Relaxed point defects in Ga4In2O9 (C2/m)

Each is one defect in a periodic cell, named by the atoms that it adds and removes. Nearby atoms may have rearranged, and its site needn't be the most stable one. Unless it was free, the lattice is the bulk crystal's, which may come from another functional.

Ga in place of one O atom (Ga25In12O53, charge -1), loosely relaxed in r2SCAN:
90
Lattice="0 9.5133 0 -7.6785 4.7567 5.7836 11.421 0 5.8135" pbc="T T T"
Ga -1.403 3.238 1.223
Ga -1.401 6.265 1.224
Ga -1.525 9.509 1.194
O -0.598 1.582 1.475
O -0.598 7.922 1.475
O -0.395 4.751 1.58
In 1.507 1.617 1.798
Ga 1.54 4.754 1.795
In 1.508 7.892 1.796
O 3.442 4.756 2.47
O -2.873 9.51 2.455
O 3.53 1.538 2.552
O -2.709 3.277 2.569
O -2.71 6.23 2.567
O 3.531 7.974 2.554
O 1.334 3.277 3.22
O 1.332 6.231 3.219
O 1.47 9.51 3.356
Ga 3.444 9.515 3.907
In 3.422 3.141 4.009
In 3.416 6.371 4.013
In -2.918 7.904 3.993
O 5.596 9.517 4.042
In -2.917 11.118 3.997
Ga -2.948 4.753 4.055
O 5.537 3.2 4.356
O 5.534 6.316 4.351
O -0.817 7.94 4.353
O -0.814 11.084 4.352
O -0.981 4.755 4.476
Ga 6.455 1.61 4.643
Ga 0.053 3.192 4.556
Ga 6.532 4.759 4.568
Ga 0.051 6.318 4.556
Ga 6.453 7.905 4.639
Ga 0.152 9.511 4.648
O -3.353 6.25 5.206
O 3.29 8.104 5.205
O -3.449 9.509 5.209
O 9.492 9.512 5.248
O 3.289 10.926 5.205
O -3.345 12.773 5.213
O 9.562 3.324 5.277
O 3.081 4.755 5.293
O 9.565 6.185 5.277
O 0.967 3.095 6.161
O 0.968 6.417 6.159
O -5.794 4.755 6.333
O 6.985 4.756 6.336
O -5.826 8.051 6.34
O -5.827 10.97 6.339
O 6.951 1.448 6.393
O 6.951 8.065 6.389
O 0.676 9.512 6.373
Ga 3.757 4.759 6.986
Ga -2.739 6.35 6.989
Ga 3.644 8.004 7.003
Ga -2.92 9.511 6.951
Ga 3.644 11.027 7.002
Ga -2.738 12.672 6.997
Ga 0.808 4.757 7.121
O 4.554 3.129 7.238
O 4.555 6.387 7.236
O -1.903 8.03 7.169
O -1.899 10.99 7.159
O 4.691 9.515 7.286
In 6.646 3.138 7.62
In 6.647 6.375 7.617
In 0.187 7.872 7.604
Ga 6.599 9.512 7.636
In 0.189 11.155 7.604
Ga -1.329 4.757 7.829
O 2.36 4.756 8.227
O 2.359 8.029 8.338
O 2.36 10.996 8.338
O 6.425 8.023 9.04
O 6.425 11.001 9.042
O 6.557 4.756 9.13
O 0.228 9.513 9.13
O 0.163 6.555 9.259
O 0.165 12.467 9.261
In 2.184 6.401 9.805
Ga 2.149 9.512 9.772
In 2.185 12.623 9.807
O 4.292 6.348 10.126
O 4.103 9.51 10.078
O 4.293 12.675 10.127
Ga 5.204 4.755 10.394
Ga 5.119 7.992 10.381
Ga 5.117 11.028 10.381

Ga in place of one O atom (Ga25In12O53, charge -3), loosely relaxed in r2SCAN:
90
Lattice="0 9.5133 0 -7.6785 4.7567 5.7836 11.421 0 5.8135" pbc="T T T"
Ga -1.428 3.256 1.131
Ga -1.423 6.274 1.137
Ga -1.518 9.511 1.146
O -0.65 1.608 1.384
O -0.401 4.764 1.444
O -0.633 7.915 1.417
In 1.49 1.611 1.823
Ga 1.554 4.766 1.807
In 1.527 7.927 1.831
O -2.865 9.512 2.425
O -2.715 3.268 2.466
O 3.498 4.746 2.487
O -2.714 6.243 2.471
O 3.863 7.993 2.845
O 3.946 1.507 2.902
O 1.378 3.262 3.249
O 1.401 6.257 3.234
O 1.63 9.501 3.544
Ga -2.785 4.76 3.876
In -2.84 7.919 3.933
In -2.845 11.104 3.928
In 3.493 6.366 4.047
In 3.463 3.131 4.056
Ga 3.502 9.507 4.101
O -0.841 4.781 4.169
O -0.722 7.956 4.294
O -0.719 11.06 4.256
O 5.607 3.197 4.442
O 5.623 6.316 4.425
O 5.444 9.491 4.496
Ga 6.401 1.532 4.597
Ga 0.032 3.213 4.577
Ga 6.571 4.751 4.628
Ga 0.086 6.313 4.575
Ga 6.438 7.966 4.619
Ga 0.218 9.514 4.649
O -2.802 3.264 5.08
O -2.936 6.237 5.087
O 9.445 3.312 5.197
O 9.453 6.202 5.201
O -3.278 9.514 5.211
O 9.381 9.507 5.225
O 3.048 4.756 5.281
O 3.105 8.024 5.348
O 3.084 10.982 5.357
O 0.593 3.273 6.336
Ga -4.799 4.792 6.3
O 7.109 4.756 6.339
O 0.619 6.241 6.341
O -5.839 8.129 6.321
O -5.813 10.923 6.327
O 6.966 1.454 6.371
O 6.987 8.045 6.388
O 0.528 9.519 6.419
Ga 3.556 4.753 7.017
Ga -2.843 6.18 7.015
Ga -2.85 9.514 6.978
Ga -2.86 12.868 6.988
Ga 3.645 7.976 7.07
Ga 3.637 11.036 7.073
O -1.961 7.888 7.212
O -1.978 11.143 7.226
O 4.49 3.171 7.261
O -1.612 4.759 7.321
O 4.499 6.328 7.259
O 4.676 9.509 7.354
Ga 0.252 4.758 7.547
In 6.615 3.136 7.571
In 6.619 6.364 7.589
In 0.135 7.875 7.603
Ga 6.608 9.511 7.619
In 0.117 11.155 7.606
O 2.161 4.754 8.232
O 2.283 8.025 8.337
O 2.275 10.995 8.338
O 6.571 4.741 8.991
O 0.053 6.263 9.055
O 6.437 8.022 9.051
O 0.181 9.511 9.105
O 6.442 11.006 9.054
O 0.061 12.762 9.056
Ga 2.13 9.513 9.736
In 2.134 6.376 9.772
In 2.138 12.644 9.765
O 4.229 6.351 10.035
O 4.225 12.66 10.04
O 4.067 9.513 10.056
Ga 5.237 4.742 10.335
Ga 5.101 7.974 10.386
Ga 5.104 11.043 10.391

Ga in place of one O atom (Ga25In12O53, charge +2, atomic moments summing to 0.8 μB), loosely relaxed in r2SCAN:
90
Lattice="0 9.5133 0 -7.6785 4.7567 5.7836 11.421 0 5.8135" pbc="T T T"
Ga -1.414 3.229 1.191
Ga -1.416 6.284 1.19
Ga -1.556 9.512 1.196
O -0.584 1.579 1.402
O -0.583 7.931 1.402
O -0.394 4.757 1.52
In 1.517 1.608 1.794
Ga 1.567 4.756 1.764
In 1.517 7.906 1.793
O 3.507 4.755 2.544
O -2.885 9.513 2.486
O 3.613 1.484 2.587
O -2.685 3.268 2.582
O -2.686 6.246 2.582
O 3.613 8.025 2.587
O 1.377 3.279 3.216
O 1.376 6.233 3.213
O 1.508 9.513 3.353
In 3.414 3.146 4.035
Ga -2.911 4.757 3.99
In 3.413 6.366 4.036
In -2.928 7.921 4.039
Ga 3.435 9.514 3.979
In -2.93 11.104 4.04
O 5.569 9.516 4.121
O -0.827 7.976 4.256
O -0.828 11.052 4.255
Ga -0.029 3.168 4.421
O 5.514 3.22 4.408
O -0.977 4.758 4.4
Ga -0.028 6.348 4.421
O 5.513 6.293 4.407
Ga 6.533 4.757 4.641
Ga 0.146 9.514 4.604
Ga 6.378 1.633 4.764
Ga 6.373 7.882 4.764
O -3.244 6.204 5.229
O 3.266 8.076 5.245
O 9.384 9.514 5.244
O 3.25 10.953 5.245
O -3.24 12.823 5.228
O 9.436 3.299 5.253
O 9.434 6.214 5.253
O -3.322 9.512 5.314
O 2.922 4.754 5.478
O 0.72 3.093 6.123
O 0.738 6.431 6.116
O -5.687 4.757 6.34
O -5.785 8.045 6.344
O -5.788 10.981 6.343
O 6.976 1.444 6.448
O 6.932 4.756 6.405
O 6.974 8.07 6.447
O 0.595 9.514 6.353
Ga 1.253 4.761 6.683
Ga -2.806 6.22 6.994
Ga 3.642 8.001 7.047
Ga -2.816 9.511 7.047
Ga 3.639 11.024 7.045
Ga -2.804 12.803 6.995
Ga 3.914 4.754 7.095
O -1.91 7.868 7.246
O -1.91 11.153 7.246
O 4.593 3.091 7.268
O 4.592 6.418 7.272
O 4.677 9.514 7.321
In 0.195 7.891 7.601
In 0.193 11.137 7.602
In 6.68 3.124 7.685
In 6.679 6.389 7.685
Ga 6.599 9.515 7.699
Ga -0.835 4.758 8.247
O 2.38 4.756 8.219
O 2.294 7.996 8.342
O 2.291 11.031 8.342
O -0.027 6.326 9.14
O 6.429 8.033 9.105
O 0.174 9.515 9.133
O 6.428 10.994 9.106
O -0.029 12.704 9.14
O 6.57 4.757 9.164
In 2.147 6.375 9.808
Ga 2.11 9.514 9.805
In 2.143 12.651 9.808
O 4.259 6.339 10.136
O 4.048 9.514 10.108
O 4.257 12.692 10.134
Ga 5.203 4.758 10.425
Ga 5.083 7.988 10.404
Ga 5.079 11.042 10.403

Ga in place of one O atom (Ga25In12O53, charge +4, atomic moments summing to 0.7 μB), loosely relaxed in r2SCAN:
90
Lattice="0 9.5133 0 -7.6785 4.7567 5.7836 11.421 0 5.8135" pbc="T T T"
Ga -1.342 3.234 1.201
Ga -1.345 6.271 1.2
Ga -1.548 9.509 1.194
O -0.57 1.561 1.465
O -0.572 7.943 1.465
O -0.344 4.754 1.579
Ga 1.615 4.756 1.802
In 1.483 1.659 1.892
In 1.48 7.85 1.896
O 3.541 4.756 2.442
O 3.584 1.444 2.504
O 3.584 8.068 2.508
O -2.869 9.512 2.482
O -2.669 3.288 2.583
O -2.669 6.221 2.583
O 1.428 3.264 3.282
O 1.427 6.246 3.285
O 1.461 9.513 3.3
Ga -2.494 4.754 3.799
In 3.539 3.123 3.946
In 3.537 6.387 3.95
In -2.89 7.905 3.983
In -2.89 11.118 3.984
Ga 3.464 9.511 4.074
O 5.4 9.511 4.267
O 5.626 3.167 4.354
O 5.626 6.346 4.357
O -0.78 7.873 4.383
O -0.779 11.157 4.384
O -0.795 4.758 4.451
Ga 6.434 1.506 4.605
Ga 6.573 4.756 4.62
Ga 6.438 8.004 4.606
Ga 0.1 9.515 4.614
Ga 0.221 3.203 4.69
Ga 0.218 6.314 4.69
O 3.005 4.753 5.145
O -3.392 3.427 5.246
O -3.389 6.077 5.244
O -3.295 9.511 5.238
O 9.461 3.346 5.302
Ga -4.791 4.752 5.256
O 9.462 6.167 5.298
O 3.167 8.018 5.262
O 9.332 9.511 5.294
O 3.168 11.005 5.26
O 0.645 9.512 6.337
O 6.963 1.441 6.367
O 7.041 4.757 6.382
O -5.765 8.01 6.368
O 6.967 8.073 6.367
O -5.768 11.018 6.369
O 0.703 3.331 6.46
O 0.699 6.182 6.46
Ga 3.462 4.753 6.84
Ga -2.719 6.306 7.042
Ga -2.781 9.51 6.974
Ga -2.721 12.713 7.045
Ga 3.665 7.966 7.054
Ga 3.667 11.058 7.051
O -1.744 4.753 7.227
O -1.853 7.904 7.192
O -1.853 11.116 7.192
O 4.68 9.512 7.32
O 4.497 3.241 7.36
O 4.497 6.264 7.365
In 6.648 3.111 7.56
Ga 0.102 4.755 7.63
In 6.65 6.403 7.56
In 0.276 7.903 7.626
Ga 6.606 9.514 7.622
In 0.277 11.121 7.624
O 2.357 8.011 8.397
O 2.358 11.014 8.394
O 2.643 4.758 8.524
O 0.071 6.195 9.032
O 0.074 12.827 9.031
O 6.454 7.974 9.066
O 0.228 9.512 9.128
O 6.453 11.051 9.065
O 6.365 4.757 9.164
Ga 4.468 4.768 9.27
Ga 2.194 9.512 9.793
In 2.084 6.421 9.905
In 2.091 12.605 9.902
O 4.125 9.517 10.148
O 4.248 6.316 10.301
O 4.256 12.727 10.302
Ga 5.121 7.964 10.402
Ga 5.119 11.07 10.402

Ga in place of one O atom (Ga25In12O53, charge -2, atomic moments summing to 0.8 μB), loosely relaxed in r2SCAN:
90
Lattice="0 9.5133 0 -7.6785 4.7567 5.7836 11.421 0 5.8135" pbc="T T T"
Ga -1.413 6.25 1.14
Ga -1.388 3.218 1.16
Ga -1.51 9.504 1.161
O -0.57 1.571 1.42
O -0.635 7.899 1.422
O -0.385 4.742 1.469
Ga 1.566 4.746 1.809
In 1.522 7.888 1.774
In 1.552 1.609 1.902
O -2.859 9.533 2.437
O -2.691 3.253 2.502
O 3.505 4.756 2.489
O -2.713 6.235 2.464
O 3.81 1.54 2.832
O 3.854 8.013 2.81
O 1.387 6.251 3.227
O 1.398 3.273 3.268
O 1.587 9.57 3.482
Ga -2.797 4.765 3.856
In -2.84 7.922 3.921
In 3.478 6.385 4.043
In -2.883 11.125 3.971
In 3.492 3.156 4.082
Ga 3.487 9.529 4.085
O -0.874 4.746 4.22
O -0.724 7.954 4.293
O -0.764 11.101 4.312
O 5.62 3.196 4.425
O 5.61 6.328 4.418
O 5.431 9.523 4.445
Ga 6.428 1.539 4.606
Ga 0.077 3.216 4.594
Ga 6.572 4.765 4.62
Ga 0.069 6.3 4.572
Ga 6.421 7.985 4.608
Ga 0.184 9.531 4.629
O -2.949 6.234 5.076
O -3.071 3.313 5.158
O 9.467 3.295 5.229
O 9.469 6.19 5.203
O -3.276 9.507 5.222
O 9.395 9.514 5.24
O 3.047 4.778 5.286
O 3.085 8.055 5.322
O 3.086 10.991 5.345
Ga -4.778 4.762 6.235
O 7.114 4.759 6.331
O 0.614 6.232 6.335
O -5.799 10.876 6.304
O 6.981 1.458 6.373
O 0.612 3.277 6.354
O -5.833 8.048 6.351
O 6.979 8.061 6.374
O 0.545 9.514 6.391
Ga 3.559 4.764 7.024
Ga -2.844 6.183 7.004
Ga -2.841 9.498 6.985
Ga -2.761 12.816 7.049
Ga 3.635 7.991 7.054
Ga 3.645 11.042 7.066
O 4.495 3.179 7.249
O 4.495 6.347 7.246
O -1.958 7.872 7.22
O -1.931 11.116 7.22
O -1.611 4.763 7.314
O 4.679 9.513 7.34
In 6.622 3.141 7.563
Ga 0.265 4.761 7.56
In 6.617 6.373 7.57
In 0.146 7.875 7.588
Ga 6.612 9.515 7.618
In 0.174 11.141 7.609
O 2.172 4.753 8.245
O 2.282 8.027 8.335
O 2.296 10.995 8.346
O 6.558 4.744 8.981
O 0.056 6.261 9.046
O 6.436 11.009 9.045
O 6.444 8.021 9.052
O 0.19 9.504 9.103
O 0.056 12.764 9.054
Ga 2.14 9.497 9.75
In 2.124 6.377 9.772
In 2.132 12.644 9.781
O 4.215 6.365 10.026
O 4.076 9.493 10.063
O 4.226 12.658 10.051
Ga 5.194 4.766 10.296
Ga 5.113 7.963 10.389
Ga 5.096 11.033 10.373

In in place of one O atom (Ga24In13O53, charge +1), loosely relaxed in r2SCAN:
90
Lattice="0 9.5133 0 -7.6785 4.7567 5.7836 11.421 0 5.8135" pbc="T T T"
Ga -1.402 3.235 1.181
Ga -1.402 6.273 1.179
O -0.595 1.574 1.398
O -0.594 7.931 1.4
O -0.383 4.754 1.52
In 1.491 1.606 1.792
Ga 1.577 4.754 1.755
In 1.495 7.9 1.788
O 3.515 4.75 2.532
O -2.881 9.508 2.471
O 3.56 1.498 2.586
O -2.682 3.276 2.56
O -2.685 6.231 2.557
O 3.559 8.005 2.588
O 1.366 3.286 3.19
O 1.365 6.217 3.181
O 1.485 9.507 3.355
In 3.39 3.142 4.043
Ga -2.919 4.752 3.964
In 3.381 6.362 4.047
In -2.93 7.913 4.015
Ga 3.437 9.514 3.968
In -2.929 11.101 4.019
O -0.836 7.954 4.244
O 5.534 9.525 4.167
O -0.833 11.068 4.241
O 5.486 3.223 4.408
O -0.974 4.758 4.427
Ga 0.011 6.344 4.445
O 5.482 6.28 4.398
Ga 0.009 3.168 4.451
Ga 6.525 4.754 4.598
Ga 0.118 9.51 4.592
Ga 6.34 7.879 4.744
Ga 6.369 1.637 4.752
O 9.478 3.308 5.246
O -3.318 6.205 5.178
O 9.472 6.203 5.245
O 3.314 8.086 5.235
O 9.391 9.511 5.229
O 3.262 10.938 5.238
O -3.314 12.811 5.178
O -3.302 9.505 5.299
O 2.948 4.748 5.466
O 0.954 6.542 6.023
O 0.911 2.996 6.051
O -5.691 4.755 6.337
O -5.778 8.039 6.337
O 0.538 9.511 6.343
O -5.776 10.98 6.333
O 6.976 1.443 6.441
O 6.934 4.752 6.366
O 6.961 8.067 6.431
Ga 1.27 4.77 6.67
Ga -2.899 6.18 6.956
Ga 3.65 8.001 7.037
Ga -2.8 9.505 7.04
Ga 9.855 9.509 6.987
Ga 3.64 11.02 7.033
Ga -2.898 12.834 6.959
Ga 3.935 4.749 7.081
O -1.932 7.824 7.207
O -1.935 11.187 7.202
O 4.604 3.08 7.262
O 4.602 6.419 7.265
O 4.68 9.515 7.33
In 0.204 7.869 7.573
In 0.196 11.147 7.579
In 6.686 3.126 7.661
In 6.686 6.382 7.655
Ga 6.596 9.51 7.681
In -0.836 4.759 8.045
O 2.453 4.753 8.232
O 2.312 8.012 8.332
O 2.306 11.012 8.334
O 6.555 4.754 9.13
O 6.431 8.031 9.086
O 0.175 9.511 9.106
O 6.433 10.987 9.089
O 0.013 6.459 9.218
O -0.004 12.577 9.208
In 2.151 6.379 9.794
Ga 2.118 9.512 9.783
In 2.144 12.645 9.791
O 4.267 6.339 10.149
O 4.067 9.51 10.104
O 4.266 12.684 10.147
Ga 5.21 4.754 10.411
Ga 5.093 7.984 10.394
Ga 5.091 11.038 10.392

In in place of one O atom (Ga24In13O53, charge +3), loosely relaxed in r2SCAN:
90
Lattice="0 9.5133 0 -7.6785 4.7567 5.7836 11.421 0 5.8135" pbc="T T T"
Ga -1.35 3.238 1.237
Ga -1.351 6.267 1.237
Ga -1.551 9.508 1.213
O -0.586 1.563 1.487
O -0.587 7.941 1.487
O -0.338 4.753 1.571
Ga 1.612 4.756 1.777
In 1.497 1.604 1.867
In 1.497 7.907 1.869
O 3.536 4.756 2.415
O 3.632 1.451 2.522
O 3.633 8.057 2.523
O -2.883 9.511 2.491
O -2.674 3.302 2.602
O -2.676 6.206 2.601
O 1.427 3.239 3.254
O 1.424 6.272 3.256
O 1.512 9.515 3.386
In 3.541 3.115 3.915
Ga -2.574 4.756 3.906
In 3.537 6.395 3.918
In -2.886 7.894 3.999
In -2.884 11.13 4
Ga 3.466 9.512 4.084
O 5.406 9.51 4.278
O 5.626 3.171 4.351
O -0.798 4.76 4.422
O 5.624 6.338 4.351
O -0.766 7.884 4.411
O -0.763 11.15 4.408
Ga 6.427 1.51 4.607
Ga 6.572 4.755 4.616
Ga 6.428 7.996 4.606
Ga 0.127 9.517 4.647
Ga 0.222 3.211 4.672
Ga 0.219 6.311 4.674
O 2.977 4.753 5.08
O -3.335 3.404 5.235
O -3.332 6.109 5.235
O -3.285 9.512 5.243
O 9.48 3.336 5.32
O 9.481 6.175 5.319
O 3.192 8.004 5.274
O 9.333 9.511 5.307
O 3.193 11.02 5.273
In -5.127 4.756 5.455
O -5.792 8.002 6.348
O -5.793 11.023 6.348
O 6.941 1.448 6.373
O 0.735 3.334 6.448
O 7.064 4.755 6.36
O 0.733 6.18 6.449
O 6.945 8.063 6.373
O 0.677 9.512 6.369
Ga 3.343 4.754 6.79
Ga -2.696 6.301 7.024
Ga -2.761 9.512 6.975
Ga -2.696 12.722 7.025
Ga 3.669 7.955 7.064
Ga 3.67 11.07 7.063
O -1.7 4.754 7.232
O -1.833 7.909 7.214
O -1.832 11.113 7.209
O 4.463 6.215 7.348
O 4.672 9.512 7.332
O 4.464 3.295 7.351
In 6.664 3.128 7.566
Ga 0.15 4.755 7.648
In 6.664 6.383 7.565
In 0.29 7.897 7.632
Ga 6.6 9.512 7.635
In 0.29 11.128 7.631
O 2.365 8 8.41
O 2.365 11.026 8.408
O 2.536 4.757 8.474
O 0.079 6.201 9.045
O 0.08 12.819 9.045
Ga 4.462 4.761 9.089
O 6.352 4.755 9.086
O 6.442 7.975 9.057
O 0.246 9.513 9.143
O 6.443 11.05 9.059
Ga 2.186 9.512 9.816
In 2.099 6.415 9.922
In 2.102 12.609 9.921
O 4.114 9.515 10.135
O 4.267 6.279 10.225
O 4.271 12.756 10.229
Ga 5.105 7.956 10.385
Ga 5.103 11.075 10.384

In in place of one O atom (Ga24In13O53, charge +5), loosely relaxed in r2SCAN:
90
Lattice="0 9.5133 0 -7.6785 4.7567 5.7836 11.421 0 5.8135" pbc="T T T"
Ga -1.341 6.26 1.25
Ga -1.559 9.513 1.234
Ga -1.336 3.252 1.252
O -0.563 1.558 1.46
O -0.566 7.952 1.454
O -0.326 4.758 1.618
Ga 1.622 4.758 1.821
In 1.422 1.709 2.025
In 1.416 7.802 2.032
O 3.554 4.755 2.417
O 3.545 1.427 2.481
O 3.542 8.083 2.483
O -2.884 9.514 2.497
O -2.661 3.289 2.606
O -2.663 6.222 2.606
O 1.423 3.309 3.33
O 1.424 6.2 3.334
O 1.448 9.514 3.34
In 3.579 3.118 3.924
Ga -2.6 4.755 3.889
In 3.579 6.391 3.925
In -2.901 7.893 3.99
In -2.901 11.132 3.99
Ga 3.46 9.512 4.082
O 5.398 9.512 4.224
O 5.643 3.169 4.346
O 5.642 6.345 4.354
O -0.763 7.86 4.413
O -0.766 11.168 4.423
O -0.853 4.757 4.501
Ga 6.424 1.502 4.594
Ga 6.592 4.757 4.585
Ga 6.427 8.011 4.595
Ga 0.204 3.232 4.733
Ga 0.203 6.282 4.736
Ga 0.083 9.514 4.669
O 2.994 4.753 5.046
In -5.245 4.756 5.146
O -3.48 6.071 5.233
O -3.277 9.512 5.239
O -3.483 12.951 5.234
O 9.561 3.328 5.317
O 9.553 6.184 5.316
O 3.187 8.006 5.258
O 9.369 9.513 5.321
O 3.191 11.017 5.258
O 7.145 4.756 6.305
O 6.951 1.421 6.353
O -5.796 7.976 6.397
O 6.958 8.09 6.354
O 0.675 9.512 6.378
O -5.798 11.054 6.399
O 0.815 3.372 6.488
O 0.811 6.142 6.489
Ga 3.082 4.752 6.766
Ga -2.758 6.29 7.001
Ga -2.746 9.51 6.971
Ga -2.761 12.728 7.002
Ga 3.67 7.945 7.054
Ga 3.672 11.077 7.055
O -1.742 4.752 7.211
O -1.847 7.876 7.199
O -1.849 11.143 7.207
O 4.409 3.337 7.342
O 4.407 6.171 7.338
O 4.663 9.51 7.313
In 6.684 3.117 7.48
In 6.681 6.394 7.481
In 0.3 7.889 7.647
Ga 6.585 9.512 7.638
In 0.301 11.136 7.645
Ga 0.097 4.756 7.69
O 2.403 7.976 8.442
O 2.403 11.05 8.441
O 2.524 4.757 8.537
Ga 4.47 4.755 8.858
O 6.393 4.754 8.892
O 6.437 7.965 9.04
O 6.437 11.06 9.041
O 0.09 6.203 9.057
O 0.283 9.513 9.132
O 0.091 12.821 9.055
Ga 2.231 9.514 9.814
In 2.12 6.402 9.946
In 2.12 12.624 9.946
O 4.166 9.515 10.164
O 4.503 6.143 10.315
O 4.502 12.887 10.316
Ga 5.161 7.96 10.414
Ga 5.161 11.069 10.416

In in place of one O atom (Ga24In13O53, charge -1), loosely relaxed in r2SCAN:
90
Lattice="0 9.5133 0 -7.6785 4.7567 5.7836 11.421 0 5.8135" pbc="T T T"
Ga -1.414 3.227 1.212
Ga -1.411 6.274 1.211
Ga -1.542 9.511 1.204
O -0.592 1.58 1.452
O -0.411 4.749 1.541
O -0.596 7.925 1.453
In 1.518 1.607 1.788
Ga 1.526 4.753 1.783
In 1.515 7.897 1.789
O 3.426 4.76 2.542
O -2.885 9.512 2.473
O 3.546 1.535 2.553
O -2.7 3.275 2.584
O -2.702 6.231 2.576
O 3.538 7.971 2.566
O 1.323 3.276 3.193
O 1.312 6.223 3.192
O 1.483 9.509 3.359
Ga 3.478 9.516 3.911
In 3.377 3.137 4.037
In -2.949 7.915 4.026
In -2.951 11.111 4.043
Ga -2.954 4.753 4.051
In 3.351 6.373 4.065
O 5.537 9.527 4.15
O -0.851 7.964 4.313
O -0.849 11.056 4.302
O 5.491 3.22 4.4
O -0.985 4.752 4.422
O 5.481 6.297 4.39
Ga 0.008 3.16 4.5
Ga 0.004 6.343 4.512
Ga 6.524 4.762 4.569
Ga 0.15 9.511 4.64
Ga 6.396 1.617 4.686
Ga 6.382 7.906 4.678
O -3.373 6.24 5.207
O 3.324 8.111 5.219
O 3.295 10.926 5.213
O -3.339 12.788 5.235
O 9.506 3.305 5.269
O 9.514 6.193 5.268
O -3.47 9.507 5.258
O 9.461 9.512 5.258
O 2.966 4.744 5.456
O 1.023 2.945 6.022
O 1.059 6.568 6.011
O -5.777 4.751 6.322
O 6.945 4.755 6.347
O -5.826 8.053 6.338
O -5.83 10.967 6.335
O 6.969 1.446 6.411
O 6.959 8.069 6.405
O 0.648 9.511 6.37
Ga 1.243 4.755 6.713
Ga -2.733 6.327 6.984
Ga 3.638 8.009 7.018
Ga -2.933 9.509 7.004
Ga 3.63 11.018 7.009
Ga -2.731 12.687 7.027
Ga 3.938 4.752 7.064
O 4.608 3.081 7.242
O 4.607 6.424 7.24
O -1.923 8.029 7.211
O -1.914 10.986 7.187
O 4.68 9.517 7.319
In 6.687 3.124 7.639
In 6.688 6.388 7.633
In 0.179 7.845 7.569
In 0.179 11.174 7.58
Ga 6.596 9.513 7.651
In -0.946 4.76 7.78
O 2.486 4.754 8.236
O 2.331 8.011 8.339
O 2.331 11.009 8.336
O 6.542 4.751 9.129
O 6.411 8.031 9.057
O 0.21 9.509 9.125
O 6.415 10.995 9.067
O 0.082 6.465 9.236
O 0.089 12.549 9.25
In 2.143 6.378 9.79
Ga 2.117 9.508 9.78
In 2.142 12.639 9.795
O 4.265 6.348 10.135
O 4.068 9.506 10.093
O 4.262 12.672 10.135
Ga 5.181 4.753 10.392
Ga 5.095 7.987 10.386
Ga 5.087 11.029 10.385

In in place of one O atom (Ga24In13O53, charge +4, atomic moments summing to 0.8 μB), loosely relaxed in r2SCAN:
90
Lattice="0 9.5133 0 -7.6785 4.7567 5.7836 11.421 0 5.8135" pbc="T T T"
Ga -1.552 9.512 1.234
Ga -1.34 3.245 1.257
Ga -1.343 6.264 1.256
O -0.567 1.56 1.482
O -0.568 7.948 1.477
O -0.33 4.756 1.6
Ga 1.614 4.756 1.8
In 1.47 1.657 1.954
In 1.466 7.853 1.957
O 3.547 4.755 2.409
O 3.593 1.441 2.506
O 3.591 8.07 2.507
O -2.884 9.512 2.498
O -2.667 3.296 2.608
O -2.669 6.213 2.608
O 1.426 3.274 3.288
O 1.425 6.235 3.29
O 1.484 9.514 3.365
In 3.57 3.118 3.914
Ga -2.623 4.754 3.928
In 3.57 6.393 3.915
In -2.893 7.888 4
In -2.892 11.136 4
Ga 3.47 9.513 4.08
O 5.411 9.512 4.245
O 5.637 3.174 4.362
O 5.637 6.341 4.367
O -0.76 7.87 4.424
O -0.761 11.158 4.43
O -0.838 4.756 4.462
Ga 6.43 1.509 4.601
Ga 6.589 4.757 4.604
Ga 6.432 8.004 4.602
Ga 0.21 3.226 4.699
Ga 0.207 6.287 4.7
Ga 0.109 9.513 4.661
O 2.969 4.755 5.041
O -3.421 6.096 5.229
O -3.264 9.512 5.241
O -3.424 12.928 5.23
O 9.535 3.328 5.324
In -5.297 4.755 5.292
O 9.529 6.185 5.323
O 3.199 8.004 5.264
O 9.363 9.513 5.32
O 3.201 11.02 5.265
O 7.113 4.756 6.336
O 6.947 1.435 6.365
O -5.805 7.984 6.369
O 6.952 8.077 6.365
O 0.683 9.512 6.378
O -5.805 11.042 6.369
O 0.795 3.358 6.464
O 0.79 6.156 6.465
Ga 3.155 4.757 6.756
Ga -2.735 6.288 6.998
Ga -2.743 9.511 6.974
Ga -2.737 12.734 6.998
Ga 3.671 7.949 7.057
Ga 3.672 11.076 7.057
O -1.715 4.753 7.216
O -1.843 7.886 7.223
O -1.844 11.136 7.226
O 4.422 3.336 7.338
O 4.422 6.176 7.338
O 4.668 9.512 7.321
In 6.684 3.123 7.524
In 6.682 6.389 7.525
In 0.297 7.89 7.639
Ga 6.595 9.512 7.638
In 0.298 11.135 7.638
Ga 0.133 4.755 7.675
O 2.391 7.983 8.431
O 2.391 11.043 8.431
O 2.495 4.758 8.494
Ga 4.458 4.755 8.901
O 6.375 4.754 8.991
O 6.435 7.971 9.047
O 6.435 11.054 9.046
O 0.091 6.207 9.056
O 0.272 9.513 9.141
O 0.091 12.816 9.055
Ga 2.209 9.514 9.822
In 2.122 6.406 9.94
In 2.122 12.62 9.94
O 4.14 9.513 10.148
O 4.396 6.187 10.253
O 4.398 12.84 10.255
Ga 5.129 7.954 10.394
Ga 5.13 11.071 10.394
